Relaxed crystal structures

VF2 (Pbcn), relaxed in r2SCAN+U+rVV10:
{"group": "Pbcn", "cell": {"a": 4.638, "b": 5.864, "c": 5.343}, "sites": [["V", "4c", 0, 0.1409, 0.25], ["F", "8d", 0.2614, 0.3823, 0.4196]]}

VF2 (Pbca), relaxed in r2SCAN+U+rVV10:
{"group": "Pbca", "cell": {"a": 9.509, "b": 5.871, "c": 5.437}, "sites": [["V", "8c", 0.1302, 0.1176, 0.8889], ["F", "8c", 0.0102, 0.1381, 0.2093], ["F", "8c", 0.2434, 0.1221, 0.5584]]}

VF2 (Pa-3), relaxed in r2SCAN+U+rVV10:
{"group": "Pa-3", "cell": {"a": 5.124}, "sites": [["V", "4a", 0, 0, 0], ["F", "8c", 0.3434, 0.3434, 0.3434]]}

VF2 (P21212), relaxed in r2SCAN+U+rVV10:
{"group": "P2_12_12", "cell": {"a": 5.232, "b": 4.572, "c": 9.07}, "sites": [["V", "2a", 0, 0, 0.7473], ["V", "2a", 0, 0, 0.4093], ["V", "2b", 0, 0.5, 0.076], ["F", "4c", 0.834, 0.2426, 0.9151], ["F", "4c", 0.3337, 0.2457, 0.755], ["F", "4c", 0.8301, 0.2409, 0.5805]]}

VF2 (Pbcn), relaxed in r2SCAN+U+rVV10:
{"group": "Pbcn", "cell": {"a": 4.66, "b": 5.851, "c": 10.72}, "sites": [["V", "4a", 0, 0, 0], ["V", "4c", 0, 0.2915, 0.25], ["F", "8d", 0.2236, 0.2691, 0.0826], ["F", "8d", 0.763, 0.0323, 0.1653]]}
